Relaxed structures from a DFT study of an adlayer of SiH on Si-terminated CoSi2(111)

They can include metastable forms and reference structures, such as a clean host or a free molecule. Learned potentials proposed many of the starting structures, and made any amorphous part.

A slab (Co36H9Si81), relaxed in rev-vdW-DF2 with the first 54 atoms held:
126
Lattice="11.3475 0 0 -5.6737 9.8272 0 0 0 27.5" pbc="T T F"
Si 0 2.184 6
Si 3.783 2.184 6
Si 7.565 2.184 6
Si -1.891 5.46 6
Si 1.891 5.46 6
Si 5.674 5.46 6
Si -3.782 8.735 6
Si 0 8.735 6
Si 3.783 8.735 6
Co 1.891 1.092 6.772
Co 5.674 1.092 6.772
Co 9.456 1.092 6.772
Co 0 4.368 6.772
Co 3.783 4.368 6.772
Co 7.565 4.368 6.772
Co -1.891 7.643 6.772
Co 1.891 7.643 6.772
Co 5.674 7.643 6.772
Si 0 0 7.544
Si 3.783 0 7.544
Si 7.565 0 7.544
Si -1.891 3.276 7.544
Si 1.891 3.276 7.544
Si 5.674 3.276 7.544
Si -3.783 6.552 7.544
Si 0 6.552 7.544
Si 3.783 6.552 7.544
Si 1.891 1.092 9.088
Si 5.674 1.092 9.088
Si 9.456 1.092 9.088
Si 0 4.368 9.088
Si 3.783 4.368 9.088
Si 7.565 4.368 9.088
Si -1.891 7.643 9.088
Si 1.891 7.643 9.088
Si 5.674 7.643 9.088
Co 0 0 9.861
Co 3.783 0 9.861
Co 7.565 0 9.861
Co -1.891 3.276 9.861
Co 1.891 3.276 9.861
Co 5.674 3.276 9.861
Co -3.783 6.552 9.861
Co 0 6.552 9.861
Co 3.783 6.552 9.861
Si 0 2.184 10.633
Si 3.783 2.184 10.633
Si 7.565 2.184 10.633
Si -1.891 5.46 10.633
Si 1.891 5.46 10.633
Si 5.674 5.46 10.633
Si -3.782 8.735 10.633
Si 0 8.735 10.633
Si 3.783 8.735 10.633
Si 7.58 0.001 12.179
Si -1.882 3.28 12.182
Si 1.903 3.272 12.179
Si 5.68 3.286 12.175
Si -0.004 6.546 12.176
Si 3.776 6.55 12.175
Si 7.556 6.551 12.18
Si -5.661 9.82 12.181
Si -1.876 9.818 12.171
Co 0.014 2.181 12.949
Co 3.804 2.177 12.934
Co 7.57 2.199 12.945
Co -1.903 5.464 12.96
Co 1.881 5.451 12.952
Co 5.661 5.462 12.958
Co -3.764 8.731 12.952
Co 0.018 8.725 12.956
Co 3.796 8.732 12.963
Si 1.909 1.091 13.718
Si 5.689 1.088 13.713
Si 9.457 1.089 13.714
Si -0.013 4.366 13.731
Si 3.776 4.362 13.72
Si 7.544 4.379 13.733
Si -1.88 7.648 13.735
Si 1.913 7.637 13.734
Si 5.684 7.644 13.738
Si -0.017 2.165 15.217
Si 3.804 2.182 15.193
Si 7.545 2.224 15.219
Si 1.869 5.447 15.225
Si -1.931 5.475 15.233
Si 5.614 5.475 15.246
Si 0.048 8.718 15.218
Si -3.767 8.756 15.231
Si 3.834 8.736 15.275
Co 9.421 1.125 16.046
Co 1.908 1.105 16.078
Co 5.705 1.086 16.082
Co -0.07 4.378 16.099
Co 3.713 4.354 16.072
Co 7.513 4.409 16.107
Co 1.937 7.61 16.121
Co -1.87 7.671 16.129
Co 5.715 7.692 16.095
Si 3.782 0.041 16.711
Si 7.63 0.01 16.676
Si 1.811 3.305 16.71
Si 9.349 3.302 16.708
Si 0.016 6.507 16.697
Si -3.748 6.614 16.722
Si 0.019 0.024 16.802
Si 5.652 3.243 16.792
Si 3.803 6.514 16.801
Si 5.728 0.372 18.209
Si 10.146 1.459 18.24
Si 2.542 1.562 18.241
Si 3.798 3.586 18.243
Si -1.19 8.001 18.241
Si 1.303 8.014 18.226
Si -0.073 3.558 18.253
Si 6.835 4.789 18.271
Si 5.64 6.843 18.273
H 1.887 1.09 19.506
H 9.352 1.129 19.47
H -0.104 4.384 19.505
H 3.677 4.422 19.483
H 7.587 4.41 19.513
H 5.705 7.668 19.524
H 5.772 1.02 19.556
H -1.751 7.706 19.596
H 1.841 7.72 19.592

A slab (Co36H9Si81), relaxed in rev-vdW-DF2 with the first 54 atoms held:
126
Lattice="11.3475 0 0 -5.6737 9.8272 0 0 0 27.5" pbc="T T F"
Si 0 2.184 6
Si 3.783 2.184 6
Si 7.565 2.184 6
Si -1.891 5.46 6
Si 1.891 5.46 6
Si 5.674 5.46 6
Si -3.782 8.735 6
Si 0 8.735 6
Si 3.783 8.735 6
Co 1.891 1.092 6.772
Co 5.674 1.092 6.772
Co 9.456 1.092 6.772
Co 0 4.368 6.772
Co 3.783 4.368 6.772
Co 7.565 4.368 6.772
Co -1.891 7.643 6.772
Co 1.891 7.643 6.772
Co 5.674 7.643 6.772
Si 0 0 7.544
Si 3.783 0 7.544
Si 7.565 0 7.544
Si -1.891 3.276 7.544
Si 1.891 3.276 7.544
Si 5.674 3.276 7.544
Si -3.783 6.552 7.544
Si 0 6.552 7.544
Si 3.783 6.552 7.544
Si 1.891 1.092 9.088
Si 5.674 1.092 9.088
Si 9.456 1.092 9.088
Si 0 4.368 9.088
Si 3.783 4.368 9.088
Si 7.565 4.368 9.088
Si -1.891 7.643 9.088
Si 1.891 7.643 9.088
Si 5.674 7.643 9.088
Co 0 0 9.861
Co 3.783 0 9.861
Co 7.565 0 9.861
Co -1.891 3.276 9.861
Co 1.891 3.276 9.861
Co 5.674 3.276 9.861
Co -3.783 6.552 9.861
Co 0 6.552 9.861
Co 3.783 6.552 9.861
Si 0 2.184 10.633
Si 3.783 2.184 10.633
Si 7.565 2.184 10.633
Si -1.891 5.46 10.633
Si 1.891 5.46 10.633
Si 5.674 5.46 10.633
Si -3.782 8.735 10.633
Si 0 8.735 10.633
Si 3.783 8.735 10.633
Si 7.58 0.005 12.179
Si -1.881 3.27 12.182
Si 1.889 3.267 12.176
Si 5.677 3.283 12.176
Si 7.565 6.546 12.181
Si 0.004 6.553 12.181
Si 3.775 6.553 12.177
Si -5.664 9.812 12.178
Si -1.88 9.822 12.174
Co 3.788 2.182 12.929
Co 7.569 2.196 12.949
Co -3.761 8.725 12.949
Co 0.006 2.164 12.957
Co 1.882 5.447 12.951
Co -1.886 5.456 12.956
Co 5.664 5.464 12.955
Co 0.018 8.742 12.955
Co 3.788 8.734 12.968
Si 1.903 1.082 13.716
Si 5.679 1.101 13.717
Si 9.448 1.081 13.737
Si -0.001 4.346 13.734
Si 3.777 4.363 13.717
Si 7.553 4.379 13.729
Si -1.869 7.647 13.73
Si 1.907 7.639 13.737
Si 5.675 7.655 13.733
Si -0.029 2.126 15.231
Si 3.778 2.184 15.181
Si 7.551 2.216 15.222
Si 1.87 5.439 15.223
Si -1.895 5.459 15.22
Si 5.631 5.512 15.228
Si -3.758 8.729 15.221
Si 0.063 8.745 15.23
Si 3.781 8.739 15.304
Co 1.921 1.059 16.085
Co 5.681 1.14 16.083
Co 9.386 1.106 16.091
Co -0.039 4.338 16.101
Co 3.733 4.355 16.083
Co 7.549 4.419 16.099
Co -1.849 7.63 16.099
Co 1.912 7.586 16.093
Co 5.709 7.695 16.089
Si 1.831 3.264 16.716
Si 5.685 3.333 16.714
Si 9.363 3.286 16.721
Si 0.035 6.475 16.717
Si -3.738 6.629 16.718
Si -1.854 9.789 16.716
Si 0.013 0.011 16.802
Si 7.541 0.014 16.804
Si 3.78 6.53 16.8
Si 5.041 1.447 18.207
Si 2.504 1.466 18.207
Si 3.787 3.652 18.206
Si 10.16 1.444 18.263
Si -0.093 3.553 18.261
Si 6.894 4.852 18.26
Si 5.62 6.858 18.264
Si -1.147 7.98 18.26
Si 1.227 8.085 18.266
H 9.413 1.105 19.519
H -0.126 4.379 19.512
H 7.632 4.47 19.509
H -1.847 7.534 19.509
H 1.897 7.606 19.52
H 5.7 7.68 19.516
H 1.996 1.085 19.562
H 5.626 1.193 19.561
H 3.716 4.284 19.561

A slab (Co36H9Si81), relaxed in rev-vdW-DF2 with the first 54 atoms held:
126
Lattice="11.3475 0 0 -5.6737 9.8272 0 0 0 27.5" pbc="T T F"
Si 0 2.184 6
Si 3.783 2.184 6
Si 7.565 2.184 6
Si -1.891 5.46 6
Si 1.891 5.46 6
Si 5.674 5.46 6
Si -3.782 8.735 6
Si 0 8.735 6
Si 3.783 8.735 6
Co 1.891 1.092 6.772
Co 5.674 1.092 6.772
Co 9.456 1.092 6.772
Co 0 4.368 6.772
Co 3.783 4.368 6.772
Co 7.565 4.368 6.772
Co -1.891 7.643 6.772
Co 1.891 7.643 6.772
Co 5.674 7.643 6.772
Si 0 0 7.544
Si 3.783 0 7.544
Si 7.565 0 7.544
Si -1.891 3.276 7.544
Si 1.891 3.276 7.544
Si 5.674 3.276 7.544
Si -3.783 6.552 7.544
Si 0 6.552 7.544
Si 3.783 6.552 7.544
Si 1.891 1.092 9.088
Si 5.674 1.092 9.088
Si 9.456 1.092 9.088
Si 0 4.368 9.088
Si 3.783 4.368 9.088
Si 7.565 4.368 9.088
Si -1.891 7.643 9.088
Si 1.891 7.643 9.088
Si 5.674 7.643 9.088
Co 0 0 9.861
Co 3.783 0 9.861
Co 7.565 0 9.861
Co -1.891 3.276 9.861
Co 1.891 3.276 9.861
Co 5.674 3.276 9.861
Co -3.783 6.552 9.861
Co 0 6.552 9.861
Co 3.783 6.552 9.861
Si 0 2.184 10.633
Si 3.783 2.184 10.633
Si 7.565 2.184 10.633
Si -1.891 5.46 10.633
Si 1.891 5.46 10.633
Si 5.674 5.46 10.633
Si -3.782 8.735 10.633
Si 0 8.735 10.633
Si 3.783 8.735 10.633
Si -1.891 3.281 12.175
Si 1.897 3.286 12.17
Si 5.655 3.267 12.169
Si -3.78 6.548 12.179
Si 3.789 6.545 12.175
Si 0.005 6.556 12.187
Si -5.662 9.82 12.178
Si -1.882 9.816 12.179
Si 1.894 9.823 12.176
Co 0.014 2.185 12.938
Co 7.543 2.193 12.935
Co 5.673 5.439 12.943
Co 3.795 8.721 12.949
Co 3.77 2.174 12.953
Co -1.884 5.466 12.964
Co 1.898 5.472 12.962
Co -3.771 8.726 12.966
Co 0.012 8.732 12.979
Si 9.451 1.091 13.642
Si 1.883 1.08 13.732
Si 5.662 1.095 13.721
Si 0.01 4.367 13.723
Si 3.778 4.359 13.722
Si 7.565 4.373 13.732
Si -1.883 7.649 13.75
Si 5.677 7.629 13.716
Si 1.909 7.653 13.753
Si -0.011 2.167 15.222
Si 3.744 2.174 15.22
Si 7.525 2.209 15.209
Si 5.659 5.443 15.214
Si -1.876 5.454 15.227
Si 1.906 5.482 15.241
Si -3.815 8.73 15.254
Si 3.809 8.744 15.251
Si 0.054 8.758 15.27
Co 9.41 1.133 15.894
Co 1.839 1.064 16.12
Co 5.636 1.12 16.101
Co 0.012 4.368 16.096
Co 3.756 4.357 16.098
Co 7.563 4.389 16.135
Co -1.878 7.649 16.128
Co 1.939 7.649 16.14
Co 5.688 7.598 16.051
Si 7.563 0.103 16.736
Si 9.46 3.185 16.69
Si 1.841 3.272 16.675
Si 5.698 3.317 16.698
Si -3.796 6.587 16.738
Si 0.071 6.582 16.701
Si -1.914 9.79 16.69
Si 11.229 0.037 16.784
Si 3.782 6.513 16.795
Si 2.499 1.444 18.228
Si 5.007 1.469 18.23
Si 3.747 3.622 18.225
Si -0.597 4.723 18.212
Si 8.27 4.697 18.236
Si -1.834 6.903 18.244
Si 5.614 7.098 18.328
Si 2.582 8.263 18.299
Si 4.724 9.143 18.88
H 5.708 5.808 19.104
H 1.836 7.766 19.507
H 1.958 1.146 19.593
H 5.563 1.136 19.579
H 3.689 4.254 19.579
H -0.023 4.411 19.559
H 7.741 4.363 19.595
H -1.817 7.546 19.596
H 10.422 0.04 20.201

A slab (Co36H9Si81), relaxed in rev-vdW-DF2 with the first 54 atoms held:
126
Lattice="11.3475 0 0 -5.6737 9.8272 0 0 0 27.5" pbc="T T F"
Si 0 2.184 6
Si 3.783 2.184 6
Si 7.565 2.184 6
Si -1.891 5.46 6
Si 1.891 5.46 6
Si 5.674 5.46 6
Si -3.782 8.735 6
Si 0 8.735 6
Si 3.783 8.735 6
Co 1.891 1.092 6.772
Co 5.674 1.092 6.772
Co 9.456 1.092 6.772
Co 0 4.368 6.772
Co 3.783 4.368 6.772
Co 7.565 4.368 6.772
Co -1.891 7.643 6.772
Co 1.891 7.643 6.772
Co 5.674 7.643 6.772
Si 0 0 7.544
Si 3.783 0 7.544
Si 7.565 0 7.544
Si -1.891 3.276 7.544
Si 1.891 3.276 7.544
Si 5.674 3.276 7.544
Si -3.783 6.552 7.544
Si 0 6.552 7.544
Si 3.783 6.552 7.544
Si 1.891 1.092 9.088
Si 5.674 1.092 9.088
Si 9.456 1.092 9.088
Si 0 4.368 9.088
Si 3.783 4.368 9.088
Si 7.565 4.368 9.088
Si -1.891 7.643 9.088
Si 1.891 7.643 9.088
Si 5.674 7.643 9.088
Co 0 0 9.861
Co 3.783 0 9.861
Co 7.565 0 9.861
Co -1.891 3.276 9.861
Co 1.891 3.276 9.861
Co 5.674 3.276 9.861
Co -3.783 6.552 9.861
Co 0 6.552 9.861
Co 3.783 6.552 9.861
Si 0 2.184 10.633
Si 3.783 2.184 10.633
Si 7.565 2.184 10.633
Si -1.891 5.46 10.633
Si 1.891 5.46 10.633
Si 5.674 5.46 10.633
Si -3.782 8.735 10.633
Si 0 8.735 10.633
Si 3.783 8.735 10.633
Si 1.901 3.28 12.174
Si 5.674 3.283 12.17
Si 9.444 3.283 12.17
Si 0.006 6.55 12.188
Si 7.559 6.548 12.17
Si 3.784 6.551 12.181
Si -1.881 9.821 12.173
Si 1.896 9.822 12.188
Si 5.675 9.816 12.174
Co -0.013 2.191 12.92
Co 7.56 2.195 12.944
Co -1.903 5.458 12.944
Co 3.801 2.191 12.955
Co 1.902 5.454 12.965
Co 5.672 5.461 12.965
Co -3.779 8.716 12.955
Co 0.008 8.731 12.98
Co 3.793 8.729 12.965
Si 1.889 1.093 13.61
Si 5.677 1.095 13.738
Si 9.451 1.094 13.711
Si -0.005 4.371 13.711
Si 3.787 4.367 13.738
Si 7.556 4.373 13.734
Si -1.892 7.639 13.738
Si 5.677 7.64 13.738
Si 1.9 7.638 13.753
Si -0.027 2.199 15.196
Si 3.8 2.176 15.244
Si 7.553 2.218 15.214
Si -1.927 5.453 15.214
Si 5.654 5.471 15.237
Si -3.767 8.724 15.244
Si 1.883 5.411 15.256
Si -0.015 8.744 15.261
Si 3.82 8.767 15.256
Co 1.868 1.105 15.852
Co 5.699 1.106 16.13
Co 9.407 1.129 16.059
Co -0.057 4.391 16.059
Co 3.77 4.36 16.13
Co 7.544 4.38 16.144
Co -1.891 7.615 16.131
Co 1.894 7.641 16.128
Co 5.674 7.658 16.13
Si 0.026 6.519 16.629
Si 1.932 9.821 16.63
Si 0.061 0.032 16.742
Si 3.669 0.066 16.675
Si 1.893 3.207 16.742
Si 5.656 3.229 16.728
Si 9.421 3.296 16.717
Si -3.751 6.59 16.729
Si 3.739 6.576 16.702
Si 10.261 1.43 18.227
Si 0.109 3.502 18.227
Si 4.398 4.744 18.253
Si 6.899 4.752 18.265
Si 5.655 6.921 18.253
Si 1.156 8.068 18.293
Si 6.033 0.708 18.396
Si -1.377 7.527 18.397
Si -1.766 9.757 19.018
H 6.881 1.545 19.317
H -1.679 6.375 19.319
H 9.523 1.054 19.476
H 0.066 4.329 19.477
H 1.917 7.629 19.514
H 3.838 4.446 19.609
H 7.458 4.429 19.613
H 5.633 7.555 19.609
H 2.98 0.465 20.078

A slab (Co36H10Si82), relaxed in rev-vdW-DF2 with the first 54 atoms held:
128
Lattice="11.3475 0 0 -5.6737 9.8272 0 0 0 27.5" pbc="T T F"
Si 0 2.184 6
Si 3.783 2.184 6
Si 7.565 2.184 6
Si -1.891 5.46 6
Si 1.891 5.46 6
Si 5.674 5.46 6
Si -3.782 8.735 6
Si 0 8.735 6
Si 3.783 8.735 6
Co 1.891 1.092 6.772
Co 5.674 1.092 6.772
Co 9.456 1.092 6.772
Co 0 4.368 6.772
Co 3.783 4.368 6.772
Co 7.565 4.368 6.772
Co -1.891 7.643 6.772
Co 1.891 7.643 6.772
Co 5.674 7.643 6.772
Si 0 0 7.544
Si 3.783 0 7.544
Si 7.565 0 7.544
Si -1.891 3.276 7.544
Si 1.891 3.276 7.544
Si 5.674 3.276 7.544
Si -3.783 6.552 7.544
Si 0 6.552 7.544
Si 3.783 6.552 7.544
Si 1.891 1.092 9.088
Si 5.674 1.092 9.088
Si 9.456 1.092 9.088
Si 0 4.368 9.088
Si 3.783 4.368 9.088
Si 7.565 4.368 9.088
Si -1.891 7.643 9.088
Si 1.891 7.643 9.088
Si 5.674 7.643 9.088
Co 0 0 9.861
Co 3.783 0 9.861
Co 7.565 0 9.861
Co -1.891 3.276 9.861
Co 1.891 3.276 9.861
Co 5.674 3.276 9.861
Co -3.783 6.552 9.861
Co 0 6.552 9.861
Co 3.783 6.552 9.861
Si 0 2.184 10.633
Si 3.783 2.184 10.633
Si 7.565 2.184 10.633
Si -1.891 5.46 10.633
Si 1.891 5.46 10.633
Si 5.674 5.46 10.633
Si -3.782 8.735 10.633
Si 0 8.735 10.633
Si 3.783 8.735 10.633
Si 3.788 0.001 12.18
Si 7.567 0.004 12.18
Si -1.886 3.275 12.174
Si 1.884 3.27 12.176
Si 5.671 3.288 12.169
Si 0.001 6.55 12.178
Si 3.771 6.548 12.174
Si 7.571 6.538 12.177
Si 5.679 9.814 12.175
Co 3.784 2.198 12.943
Co 7.562 2.2 12.936
Co -0.001 2.173 12.95
Co 1.883 5.445 12.964
Co -1.879 5.451 12.974
Co 5.665 5.465 12.961
Co -3.766 8.721 12.952
Co 0.007 8.737 12.96
Co 3.78 8.733 12.954
Si 1.893 1.091 13.702
Si 5.673 1.104 13.708
Si 9.448 1.094 13.713
Si 0.001 4.342 13.749
Si 3.778 4.375 13.733
Si 7.558 4.38 13.723
Si -1.878 7.636 13.743
Si 1.898 7.633 13.729
Si 5.671 7.652 13.718
Si -0.015 2.144 15.23
Si 3.765 2.209 15.209
Si 7.536 2.217 15.197
Si -1.889 5.444 15.249
Si 1.869 5.428 15.243
Si 5.648 5.502 15.222
Si -3.777 8.719 15.223
Si 0.036 8.728 15.229
Si 3.771 8.762 15.243
Co 1.897 1.052 16.055
Co 5.646 1.101 16.073
Co 9.363 1.097 16.059
Co -0.011 4.302 16.144
Co 3.758 4.373 16.134
Co 7.526 4.399 16.106
Co 1.885 7.616 16.095
Co 5.671 7.694 16.105
Co -1.852 7.633 16.157
Si -1.912 9.818 16.583
Si -0.013 0.031 16.747
Si 5.646 3.251 16.711
Si 9.358 3.28 16.716
Si 0.019 6.452 16.707
Si -3.747 6.611 16.7
Si 3.744 6.592 16.694
Si 1.925 3.246 16.814
Si 1.875 9.802 16.782
Si 10.101 1.444 18.227
Si 4.414 4.784 18.241
Si 6.917 4.805 18.228
Si 5.663 6.967 18.221
Si 6.131 1.283 18.289
Si 2.207 1.372 18.314
Si -0.044 3.479 18.285
Si 1.204 7.987 18.269
Si -1.209 8.034 18.352
H 7.202 2.029 19.03
Si 4.211 0.528 19.28
H 1.256 0.749 19.304
H 9.428 1.026 19.499
H -1.822 7.21 19.452
H 1.937 7.588 19.516
H -0.074 4.284 19.551
H 3.859 4.489 19.599
H 7.494 4.516 19.577
H 5.65 7.597 19.578
H 4.054 0.341 20.769

A slab (Co36H10Si82), relaxed in rev-vdW-DF2 with the first 54 atoms held:
128
Lattice="11.3475 0 0 -5.6737 9.8272 0 0 0 27.5" pbc="T T F"
Si 0 2.184 6
Si 3.783 2.184 6
Si 7.565 2.184 6
Si -1.891 5.46 6
Si 1.891 5.46 6
Si 5.674 5.46 6
Si -3.782 8.735 6
Si 0 8.735 6
Si 3.783 8.735 6
Co 1.891 1.092 6.772
Co 5.674 1.092 6.772
Co 9.456 1.092 6.772
Co 0 4.368 6.772
Co 3.783 4.368 6.772
Co 7.565 4.368 6.772
Co -1.891 7.643 6.772
Co 1.891 7.643 6.772
Co 5.674 7.643 6.772
Si 0 0 7.544
Si 3.783 0 7.544
Si 7.565 0 7.544
Si -1.891 3.276 7.544
Si 1.891 3.276 7.544
Si 5.674 3.276 7.544
Si -3.783 6.552 7.544
Si 0 6.552 7.544
Si 3.783 6.552 7.544
Si 1.891 1.092 9.088
Si 5.674 1.092 9.088
Si 9.456 1.092 9.088
Si 0 4.368 9.088
Si 3.783 4.368 9.088
Si 7.565 4.368 9.088
Si -1.891 7.643 9.088
Si 1.891 7.643 9.088
Si 5.674 7.643 9.088
Co 0 0 9.861
Co 3.783 0 9.861
Co 7.565 0 9.861
Co -1.891 3.276 9.861
Co 1.891 3.276 9.861
Co 5.674 3.276 9.861
Co -3.783 6.552 9.861
Co 0 6.552 9.861
Co 3.783 6.552 9.861
Si 0 2.184 10.633
Si 3.783 2.184 10.633
Si 7.565 2.184 10.633
Si -1.891 5.46 10.633
Si 1.891 5.46 10.633
Si 5.674 5.46 10.633
Si -3.782 8.735 10.633
Si 0 8.735 10.633
Si 3.783 8.735 10.633
Si -1.89 3.28 12.177
Si 1.901 3.279 12.169
Si 5.658 3.272 12.171
Si 3.796 6.537 12.177
Si -3.779 6.551 12.186
Si 0.007 6.558 12.189
Si -5.663 9.816 12.175
Si -1.89 9.822 12.178
Si 1.893 9.823 12.175
Co 0.017 2.178 12.93
Co 7.544 2.193 12.939
Co 1.901 5.464 12.947
Co 3.794 8.716 12.943
Co 3.775 2.178 12.962
Co 5.682 5.444 12.959
Co -1.882 5.466 12.964
Co -3.779 8.734 12.967
Co 0.008 8.742 12.965
Si 9.451 1.09 13.627
Si 1.888 1.088 13.732
Si 5.662 1.097 13.735
Si 0.018 4.361 13.708
Si 3.779 4.364 13.727
Si 7.571 4.368 13.746
Si 1.898 7.647 13.73
Si 5.675 7.636 13.734
Si -1.884 7.657 13.738
Si -0.005 2.156 15.207
Si 3.751 2.196 15.232
Si 7.519 2.2 15.217
Si 5.674 5.436 15.233
Si -1.847 5.457 15.229
Si 1.9 5.478 15.232
Si 3.797 8.729 15.241
Si -3.827 8.755 15.254
Si 0.032 8.778 15.25
Co 9.401 1.114 15.873
Co 1.842 1.075 16.126
Co 5.638 1.123 16.135
Co 0.02 4.348 16.068
Co 3.779 4.388 16.118
Co 1.874 7.636 16.076
Co 5.679 7.586 16.107
Co -1.902 7.66 16.106
Co 7.595 4.383 16.177
Si 9.487 3.177 16.617
Si -3.786 6.563 16.56
Si 7.567 0.054 16.747
Si 1.849 3.287 16.683
Si 5.713 3.333 16.73
Si 0.026 6.532 16.735
Si 3.745 6.56 16.724
Si -1.924 9.797 16.717
Si 11.222 0.045 16.779
Si 2.489 1.468 18.237
Si 3.742 3.653 18.239
Si -0.599 4.689 18.233
Si 5.001 1.507 18.255
Si -1.459 7.599 18.332
Si 2.601 8.187 18.279
Si 8.298 4.514 18.399
Si 5.974 7.199 18.502
Si 4.719 9.118 18.84
H 5.365 5.882 18.948
H -0.497 8.461 19.102
H 7.847 3.469 19.386
H 0.185 4.322 19.462
Si -3.262 6.657 19.452
H 1.846 7.72 19.488
H 1.933 1.181 19.598
H 5.549 1.197 19.61
H 3.639 4.267 19.599
H 10.361 0.073 20.13
H -3.243 6.564 20.954

A slab (Co36H11Si83), relaxed in rev-vdW-DF2 with the first 54 atoms held:
130
Lattice="11.3475 0 0 -5.6737 9.8272 0 0 0 27.5" pbc="T T F"
Si 0 2.184 6
Si 3.783 2.184 6
Si 7.565 2.184 6
Si -1.891 5.46 6
Si 1.891 5.46 6
Si 5.674 5.46 6
Si -3.782 8.735 6
Si 0 8.735 6
Si 3.783 8.735 6
Co 1.891 1.092 6.772
Co 5.674 1.092 6.772
Co 9.456 1.092 6.772
Co 0 4.368 6.772
Co 3.783 4.368 6.772
Co 7.565 4.368 6.772
Co -1.891 7.643 6.772
Co 1.891 7.643 6.772
Co 5.674 7.643 6.772
Si 0 0 7.544
Si 3.783 0 7.544
Si 7.565 0 7.544
Si -1.891 3.276 7.544
Si 1.891 3.276 7.544
Si 5.674 3.276 7.544
Si -3.783 6.552 7.544
Si 0 6.552 7.544
Si 3.783 6.552 7.544
Si 1.891 1.092 9.088
Si 5.674 1.092 9.088
Si 9.456 1.092 9.088
Si 0 4.368 9.088
Si 3.783 4.368 9.088
Si 7.565 4.368 9.088
Si -1.891 7.643 9.088
Si 1.891 7.643 9.088
Si 5.674 7.643 9.088
Co 0 0 9.861
Co 3.783 0 9.861
Co 7.565 0 9.861
Co -1.891 3.276 9.861
Co 1.891 3.276 9.861
Co 5.674 3.276 9.861
Co -3.783 6.552 9.861
Co 0 6.552 9.861
Co 3.783 6.552 9.861
Si 0 2.184 10.633
Si 3.783 2.184 10.633
Si 7.565 2.184 10.633
Si -1.891 5.46 10.633
Si 1.891 5.46 10.633
Si 5.674 5.46 10.633
Si -3.782 8.735 10.633
Si 0 8.735 10.633
Si 3.783 8.735 10.633
Si 3.805 0 12.176
Si 7.568 0.016 12.175
Si 1.888 3.25 12.173
Si 5.671 3.283 12.175
Si 9.453 3.273 12.18
Si -0.005 6.54 12.182
Si 3.764 6.547 12.175
Si 7.556 6.546 12.183
Si -5.665 9.817 12.172
Co 1.88 5.424 12.938
Co -3.751 8.736 12.94
Co 3.779 8.736 12.938
Co -0.005 2.165 12.953
Co 3.792 2.179 12.952
Co 7.557 2.207 12.964
Co -1.905 5.456 12.972
Co 5.652 5.462 12.96
Co 0.02 8.729 12.961
Si 1.89 1.092 13.716
Si 5.678 1.086 13.732
Si 9.44 1.074 13.72
Si -0.016 4.346 13.723
Si 3.774 4.362 13.732
Si -1.873 7.645 13.741
Si 1.917 7.617 13.709
Si 5.672 7.663 13.684
Si 7.537 4.388 13.751
Si -0.066 2.131 15.221
Si 3.779 2.19 15.215
Si 7.537 2.227 15.227
Si 1.865 5.402 15.2
Si -1.931 5.456 15.242
Si 5.602 5.539 15.236
Si 0.083 8.708 15.232
Si -3.747 8.766 15.204
Si 3.776 8.74 15.257
Co 1.959 7.524 16.046
Co 5.714 7.755 16.003
Co 1.924 1.086 16.11
Co 5.688 1.084 16.141
Co 9.342 1.096 16.085
Co -0.069 4.341 16.09
Co 3.731 4.351 16.157
Co 7.471 4.442 16.169
Co -1.834 7.648 16.152
Si 5.633 3.269 16.59
Si -3.778 6.67 16.636
Si -1.889 9.821 16.589
Si 1.808 3.241 16.66
Si 9.302 3.297 16.747
Si 0.058 6.487 16.66
Si 0.013 0.036 16.762
Si 3.846 6.545 16.824
Si 1.884 9.73 16.781
Si 10.131 1.437 18.23
Si -0.164 3.548 18.246
Si 5.673 7.073 18.233
Si 1.293 7.946 18.246
Si 2.424 1.537 18.384
Si 6 1.491 18.421
Si 3.353 4.014 18.426
Si 7.016 5.008 18.405
Si -1.152 7.932 18.37
H 7.383 1.492 19.015
H 2.436 4.922 19.205
Si 4.269 0.3 19.335
H 1.36 1.252 19.407
Si 5.404 3.596 19.405
H 8.156 5.145 19.378
H -1.682 6.986 19.411
H 5.743 8.002 19.411
H 9.49 1.024 19.52
H -0.223 4.365 19.501
H 2.011 7.477 19.475
H 4.076 0.215 20.83
H 5.499 3.468 20.904
